Relaxed surfaces of Rb2TiSi3O9 (P63/m)

Miller indices refer to the conventional cell with roughly a = 6.9 Å, c = 9.9 Å. A slab's termination, or an adsorbate's site, needn't be the most stable one. Unless it was free, the lattice is the bulk crystal's, which may come from another functional.

A (10-10) slab with H2O added as an adsorbate (2 H, 37 O, 8 Rb, 12 Si and 4 Ti atoms), relaxed in r2SCAN with the first 42 atoms held:
63
Lattice="6.9054 0 0 0 9.9897 0 0 0 27.815" pbc="T T F"
O 1.758 7.492 6.998
Rb 6.813 5.543 7.573
Rb 6.813 9.442 7.573
O 6.887 2.497 7.674
Si 3.094 7.492 7.776
O 3.911 6.153 8.076
O 3.911 8.832 8.076
O 2.219 1.149 8.515
O 2.219 3.846 8.515
Si 1.372 2.497 8.658
Si 5.843 2.497 8.999
O 5.014 1.141 9.181
O 5.014 3.854 9.181
Ti 3.43 0.057 9.567
Ti 3.43 4.938 9.567
O 1.909 6.144 9.883
O 1.909 8.841 9.883
O 0.317 2.497 9.987
O 6.606 7.492 10.126
Si 1.306 7.492 10.491
O 4.453 6.107 10.802
O 4.453 8.877 10.802
Si 5.223 7.492 11.014
O 2.977 1.136 11.128
O 2.977 3.859 11.128
Rb 6.894 0.512 11.825
Rb 6.894 4.483 11.825
Si 3.172 2.497 11.94
O 1.397 7.492 12.142
O 5.721 7.492 12.61
O 4.637 2.497 12.705
O 2.055 2.497 13.173
Si 0.281 7.492 13.375
Rb 3.464 5.507 13.49
Rb 3.464 9.478 13.49
O 0.476 6.131 14.187
O 0.476 8.854 14.187
Si 5.135 2.497 14.301
O 5.905 1.112 14.513
O 5.905 3.882 14.513
Si 2.146 2.497 14.824
O 3.752 2.497 15.189
O 3.13 7.493 15.325
O 1.544 1.149 15.436
O 1.54 3.84 15.443
Ti 0.023 5.057 15.744
Ti 0.026 9.931 15.744
O 5.343 6.139 16.124
O 5.343 8.848 16.126
Si 4.513 7.494 16.31
Si 2.079 7.493 16.657
O 1.229 6.145 16.799
O 1.23 8.841 16.801
O 6.425 1.155 17.231
O 6.42 3.849 17.236
Si 0.294 2.503 17.563
O 3.471 7.493 17.638
Rb 3.584 0.549 17.765
Rb 3.584 4.45 17.772
O 1.601 2.502 18.393
H 2.683 2.497 19.631
O 3.59 2.495 20.029
H 3.478 2.486 20.981

A (10-10) slab with H2O added as an adsorbate (2 H, 37 O, 8 Rb, 12 Si and 4 Ti atoms), relaxed in r2SCAN with the first 42 atoms held:
63
Lattice="6.9054 0 0 0 9.9897 0 0 0 27.815" pbc="T T F"
O 1.758 7.492 6.998
Rb 6.813 5.543 7.573
Rb 6.813 9.442 7.573
O 6.887 2.497 7.674
Si 3.094 7.492 7.776
O 3.911 6.153 8.076
O 3.911 8.832 8.076
O 2.219 1.149 8.515
O 2.219 3.846 8.515
Si 1.372 2.497 8.658
Si 5.843 2.497 8.999
O 5.014 1.141 9.181
O 5.014 3.854 9.181
Ti 3.43 0.057 9.567
Ti 3.43 4.938 9.567
O 1.909 6.144 9.883
O 1.909 8.841 9.883
O 0.317 2.497 9.987
O 6.606 7.492 10.126
Si 1.306 7.492 10.491
O 4.453 6.107 10.802
O 4.453 8.877 10.802
Si 5.223 7.492 11.014
O 2.977 1.136 11.128
O 2.977 3.859 11.128
Rb 6.894 0.512 11.825
Rb 6.894 4.483 11.825
Si 3.172 2.497 11.94
O 1.397 7.492 12.142
O 5.721 7.492 12.61
O 4.637 2.497 12.705
O 2.055 2.497 13.173
Si 0.281 7.492 13.375
Rb 3.464 5.507 13.49
Rb 3.464 9.478 13.49
O 0.476 6.131 14.187
O 0.476 8.854 14.187
Si 5.135 2.497 14.301
O 5.905 1.112 14.513
O 5.905 3.882 14.513
Si 2.146 2.497 14.824
O 3.752 2.497 15.189
O 1.689 1.013 15.241
O 3.1 7.59 15.342
O 1.331 3.533 15.748
Ti 0.105 0.05 15.753
Ti 6.744 5.204 15.792
O 5.27 6.271 16.106
O 5.325 8.975 16.219
Si 4.46 7.654 16.339
O 1.212 6.176 16.745
Si 2.038 7.548 16.664
O 1.184 8.879 16.866
O 6.726 1.455 17.018
Si 0.587 2.872 17.252
O 6.398 4.085 17.286
O 3.425 7.558 17.661
Rb 3.648 0.74 17.799
O 1.749 2.838 18.298
Rb 3.791 4.704 18.311
H 2.527 2.571 19.637
O 3.323 2.456 20.239
H 2.984 2.312 21.124

A (10-10) slab (36 O, 8 Rb, 12 Si and 4 Ti atoms), relaxed in r2SCAN with the first 42 atoms held:
60
Lattice="6.9054 0 0 0 9.9897 0 0 0 27.815" pbc="T T F"
O 1.758 7.492 6.998
Rb 6.813 5.543 7.573
Rb 6.813 9.442 7.573
O 6.887 2.497 7.674
Si 3.094 7.492 7.776
O 3.911 6.153 8.076
O 3.911 8.832 8.076
O 2.219 1.149 8.515
O 2.219 3.846 8.515
Si 1.372 2.497 8.658
Si 5.843 2.497 8.999
O 5.014 1.141 9.181
O 5.014 3.854 9.181
Ti 3.43 0.057 9.567
Ti 3.43 4.938 9.567
O 1.909 6.144 9.883
O 1.909 8.841 9.883
O 0.317 2.497 9.987
O 6.606 7.492 10.126
Si 1.306 7.492 10.491
O 4.453 6.107 10.802
O 4.453 8.877 10.802
Si 5.223 7.492 11.014
O 2.977 1.136 11.128
O 2.977 3.859 11.128
Rb 6.894 0.512 11.825
Rb 6.894 4.483 11.825
Si 3.172 2.497 11.94
O 1.397 7.492 12.142
O 5.721 7.492 12.61
O 4.637 2.497 12.705
O 2.055 2.497 13.173
Si 0.281 7.492 13.375
Rb 3.464 5.507 13.49
Rb 3.464 9.478 13.49
O 0.476 6.131 14.187
O 0.476 8.854 14.187
Si 5.135 2.497 14.301
O 5.905 1.112 14.513
O 5.905 3.882 14.513
Si 2.146 2.497 14.824
O 3.752 2.497 15.189
O 1.692 1.012 15.243
O 3.112 7.589 15.341
O 1.339 3.544 15.738
Ti 0.098 0.055 15.757
Ti 6.754 5.192 15.795
O 5.281 6.268 16.112
O 5.327 8.977 16.227
Si 4.47 7.651 16.342
O 1.228 6.17 16.742
Si 2.045 7.546 16.658
O 1.192 8.876 16.864
O 6.738 1.456 17.019
Si 0.62 2.866 17.271
O 6.422 4.079 17.297
O 3.429 7.555 17.661
Rb 3.497 0.695 17.76
Rb 3.713 4.674 18.167
O 1.802 2.806 18.288
